Relaxed structures: Fm-3m LuS(100) on Cmcm CrB(111)

7 cells of LuS(100) on 6 of CrB(111), with [013] along [1-10]; the film is strained by +2.4% and −2.9% in the plane and +0.3% along its normal. The learned potential PET-MAD placed the film on the substrate, for up to three pairs of terminations. DFT then relaxed up to 6 Å on each side of the interface, with the rest of the substrate held and the rest of the film rigid, and the same atoms of each slab alone.

The interface (72 B, 72 Cr, 35 Lu and 35 S atoms), relaxed in r2SCAN+rVV10:
214
Lattice="-2.0561 8.0559 0 -11.2826 -4.0279 0 0 0 38.4" pbc="T T F"
B -10.783 -0.693 7.082
B -6.679 -0.693 7.082
B -2.576 -0.693 7.082
B -11.811 3.335 7.082
B -7.707 3.335 7.082
B -3.604 3.335 7.082
Cr -8.772 -0.149 7.396
Cr -4.668 -0.149 7.396
Cr -0.565 -0.149 7.396
Cr -9.8 3.879 7.396
Cr -5.696 3.879 7.396
Cr -1.593 3.879 7.396
B -7.725 -1.98 7.55
B -8.754 2.048 7.55
B -4.65 2.048 7.55
B -0.546 2.048 7.55
B -5.678 6.075 7.55
B -1.574 6.076 7.55
Cr -9.784 -2.641 7.679
Cr -10.812 1.387 7.679
Cr -6.708 1.387 7.679
Cr -2.605 1.387 7.679
Cr -7.736 5.415 7.679
Cr -3.633 5.415 7.679
B -8.71 -1.337 9.041
B -4.607 -1.337 9.041
B -9.738 2.691 9.041
B -5.635 2.691 9.041
B -1.531 2.691 9.041
B -2.559 6.719 9.041
Cr -10.79 -0.704 9.237
Cr -6.686 -0.704 9.237
Cr -2.583 -0.704 9.237
Cr -11.818 3.324 9.237
Cr -7.714 3.324 9.237
Cr -3.611 3.324 9.237
Cr -8.727 0.855 9.56
Cr -4.623 0.855 9.56
Cr -0.52 0.855 9.56
Cr -9.755 4.883 9.56
Cr -5.651 4.883 9.56
Cr -1.548 4.883 9.56
B -9.759 -2.553 9.757
B -10.787 1.475 9.757
B -6.684 1.475 9.757
B -2.58 1.475 9.757
B -7.712 5.503 9.757
B -3.608 5.503 9.757
B -10.78 -1.84 11.013
B -6.676 -1.84 11.013
B -11.808 2.188 11.013
B -7.704 2.188 11.013
B -3.601 2.188 11.013
B -4.629 6.216 11.013
Cr -8.728 -1.232 11.171
Cr -4.625 -1.232 11.171
Cr -9.756 2.796 11.171
Cr -5.653 2.796 11.171
Cr -1.549 2.796 11.171
Cr -2.577 6.824 11.171
Cr -10.784 0.34 11.572
Cr -6.68 0.34 11.572
Cr -2.576 0.34 11.572
Cr -11.812 4.368 11.572
Cr -7.708 4.368 11.572
Cr -3.605 4.368 11.572
B -8.732 0.946 11.732
B -4.628 0.946 11.732
B -0.525 0.945 11.732
B -9.76 4.973 11.732
B -5.656 4.973 11.732
B -1.553 4.973 11.732
B -8.727 -2.361 12.983
B -9.756 1.667 12.983
B -5.652 1.667 12.983
B -1.548 1.667 12.983
B -6.68 5.695 12.983
B -2.576 5.695 12.983
Cr -10.779 -1.755 13.142
Cr -6.676 -1.755 13.142
Cr -11.807 2.273 13.142
Cr -7.704 2.273 13.142
Cr -3.6 2.273 13.142
Cr -4.628 6.301 13.142
Cr -8.737 -0.175 13.558
Cr -4.633 -0.169 13.576
Cr -0.534 -0.171 13.573
Cr -9.768 3.856 13.572
Cr -5.667 3.852 13.579
Cr -1.559 3.85 13.566
B -10.784 0.425 13.711
B -6.68 0.435 13.716
B -2.577 0.433 13.729
B -11.82 4.458 13.716
B -7.717 4.461 13.723
B -3.609 4.453 13.72
B -10.768 -2.878 14.993
B -11.808 1.142 14.959
B -7.7 1.168 14.97
B -3.59 1.159 14.999
B -8.729 5.185 14.994
B -4.624 5.169 14.984
Cr -8.725 -2.271 15.14
Cr -9.76 1.766 15.134
Cr -2.572 5.775 15.146
Cr -5.649 1.771 15.174
Cr -1.54 1.753 15.179
Cr -6.674 5.783 15.151
Cr -10.758 -0.7 15.508
Cr -6.658 -0.685 15.494
Cr -2.553 -0.706 15.525
Cr -11.794 3.327 15.499
Cr -7.687 3.33 15.52
Cr -3.576 3.309 15.515
B -8.741 -0.05 15.669
B -4.634 -0.063 15.692
B -0.524 -0.078 15.706
B -5.667 3.941 15.722
B -1.558 3.925 15.698
B -9.784 3.963 15.71
Cr -11.767 1.211 16.995
Cr -4.584 5.223 17.036
Cr -10.732 -2.805 17.085
B -5.638 0.583 17.136
Cr -7.669 1.231 17.05
Cr -3.563 1.196 17.105
Cr -8.713 5.246 17.082
B -9.72 0.593 17.152
B -1.523 0.557 17.163
B -6.655 4.624 17.223
B -2.526 4.582 17.172
Cr -8.693 -1.267 17.278
Cr -4.6 -1.246 17.316
Cr -9.74 2.753 17.35
B -10.771 4.596 17.265
Cr -2.545 6.722 17.313
Cr -1.478 2.747 17.401
Cr -5.624 2.769 17.422
B -6.688 -0.723 17.629
B -2.553 -0.751 17.712
B -10.72 -0.701 17.7
B -11.829 3.295 17.727
B -7.738 3.329 17.655
B -3.577 3.312 17.653
Lu -0.732 0.17 19.598
Lu -6.048 0.523 19.65
Lu -11.551 1.256 19.625
Lu -5.67 5.771 19.655
Lu -9.109 -1.716 19.818
Lu -3.267 2.947 20.046
Lu -8.715 3.428 19.967
S -5.95 3.152 20.525
S -6.354 -2.018 20.61
S -11.841 -1.335 20.566
S -3.43 0.318 20.604
S -8.848 0.851 20.586
S -11.39 3.801 20.646
S -2.963 5.572 20.556
S -3.229 2.938 23.136
Lu -6.361 -1.972 23.216
S -9.088 -1.68 23.172
Lu -11.82 -1.379 23.208
S -0.732 0.062 23.19
Lu -3.446 0.342 23.219
S -6.153 0.621 23.171
Lu -8.862 0.906 23.203
S -11.572 1.202 23.185
Lu -5.921 3.208 23.2
S -8.639 3.492 23.152
Lu -11.356 3.788 23.236
Lu -2.998 5.528 23.191
S -5.707 5.798 23.168
S -6.37 -1.966 25.892
Lu -9.081 -1.678 25.892
S -11.793 -1.39 25.892
Lu -0.729 0.048 25.892
S -3.44 0.336 25.892
Lu -6.151 0.624 25.892
S -8.863 0.911 25.892
Lu -11.574 1.199 25.892
Lu -3.221 2.925 25.892
S -5.933 3.213 25.892
Lu -8.644 3.501 25.892
S -11.356 3.789 25.892
S -3.003 5.515 25.892
Lu -5.715 5.803 25.892
S -9.082 -1.678 28.527
S -0.729 0.048 28.527
S -6.152 0.624 28.527
S -11.575 1.199 28.527
S -3.222 2.925 28.527
S -8.645 3.501 28.527
S -5.715 5.803 28.527
Lu -6.37 -1.967 28.594
Lu -11.793 -1.391 28.594
Lu -3.44 0.335 28.594
Lu -8.863 0.91 28.594
Lu -5.933 3.212 28.594
Lu -11.356 3.787 28.594
Lu -3.003 5.514 28.594
Lu -9.08 -1.679 31.088
Lu -0.727 0.047 31.088
Lu -6.15 0.623 31.088
Lu -11.573 1.198 31.088
Lu -3.22 2.924 31.088
Lu -8.643 3.5 31.088
Lu -5.713 5.801 31.088
S -6.368 -1.966 31.42
S -11.791 -1.391 31.42
S -3.438 0.336 31.42
S -8.861 0.911 31.42
S -5.931 3.213 31.42
S -11.354 3.788 31.42
S -3.001 5.514 31.42

The strained slab of Fm-3m LuS(100) alone (35 Lu and 35 S atoms), relaxed in r2SCAN+rVV10:
70
Lattice="-2.0561 8.0559 0 -11.2826 -4.0279 0 0 0 25.6" pbc="T T F"
S -6.345 -1.924 7.238
S -11.768 -1.348 7.239
S -3.415 0.378 7.239
S -8.838 0.953 7.238
S -5.909 3.255 7.238
S -11.331 3.831 7.238
S -2.979 5.557 7.238
Lu -9.057 -1.636 7.65
Lu -0.704 0.09 7.65
Lu -6.127 0.666 7.65
Lu -11.55 1.241 7.65
Lu -3.197 2.967 7.65
Lu -8.62 3.543 7.65
Lu -5.69 5.845 7.65
Lu -6.346 -1.923 10.016
Lu -11.768 -1.348 10.016
Lu -3.416 0.378 10.016
Lu -8.839 0.954 10.016
Lu -5.909 3.255 10.016
Lu -11.332 3.831 10.016
Lu -2.979 5.557 10.016
S -9.057 -1.636 10.198
S -0.704 0.091 10.198
S -6.127 0.666 10.198
S -11.55 1.241 10.198
S -3.197 2.968 10.198
S -8.62 3.543 10.198
S -5.69 5.845 10.198
S -6.346 -1.923 12.802
Lu -9.057 -1.635 12.802
S -11.768 -1.348 12.802
Lu -0.704 0.091 12.802
S -3.416 0.379 12.802
Lu -6.127 0.666 12.802
S -8.839 0.954 12.802
Lu -11.55 1.242 12.802
Lu -3.197 2.968 12.802
S -5.909 3.256 12.802
Lu -8.62 3.543 12.802
S -11.332 3.831 12.802
S -2.979 5.557 12.802
Lu -5.69 5.845 12.802
S -9.058 -1.635 15.437
S -0.705 0.091 15.437
S -6.128 0.666 15.437
S -11.551 1.242 15.437
S -3.198 2.968 15.437
S -8.621 3.543 15.437
S -5.691 5.845 15.437
Lu -6.346 -1.924 15.505
Lu -11.769 -1.349 15.505
Lu -3.416 0.377 15.505
Lu -8.839 0.953 15.505
Lu -5.909 3.255 15.505
Lu -11.332 3.83 15.505
Lu -2.979 5.556 15.505
Lu -9.056 -1.637 17.998
Lu -0.703 0.09 17.998
Lu -6.126 0.665 17.998
Lu -11.549 1.241 17.998
Lu -3.196 2.967 17.998
Lu -8.619 3.542 17.998
Lu -5.689 5.844 17.998
S -6.344 -1.923 18.33
S -11.767 -1.348 18.33
S -3.414 0.378 18.33
S -8.837 0.954 18.33
S -5.907 3.255 18.33
S -11.33 3.831 18.33
S -2.977 5.557 18.33
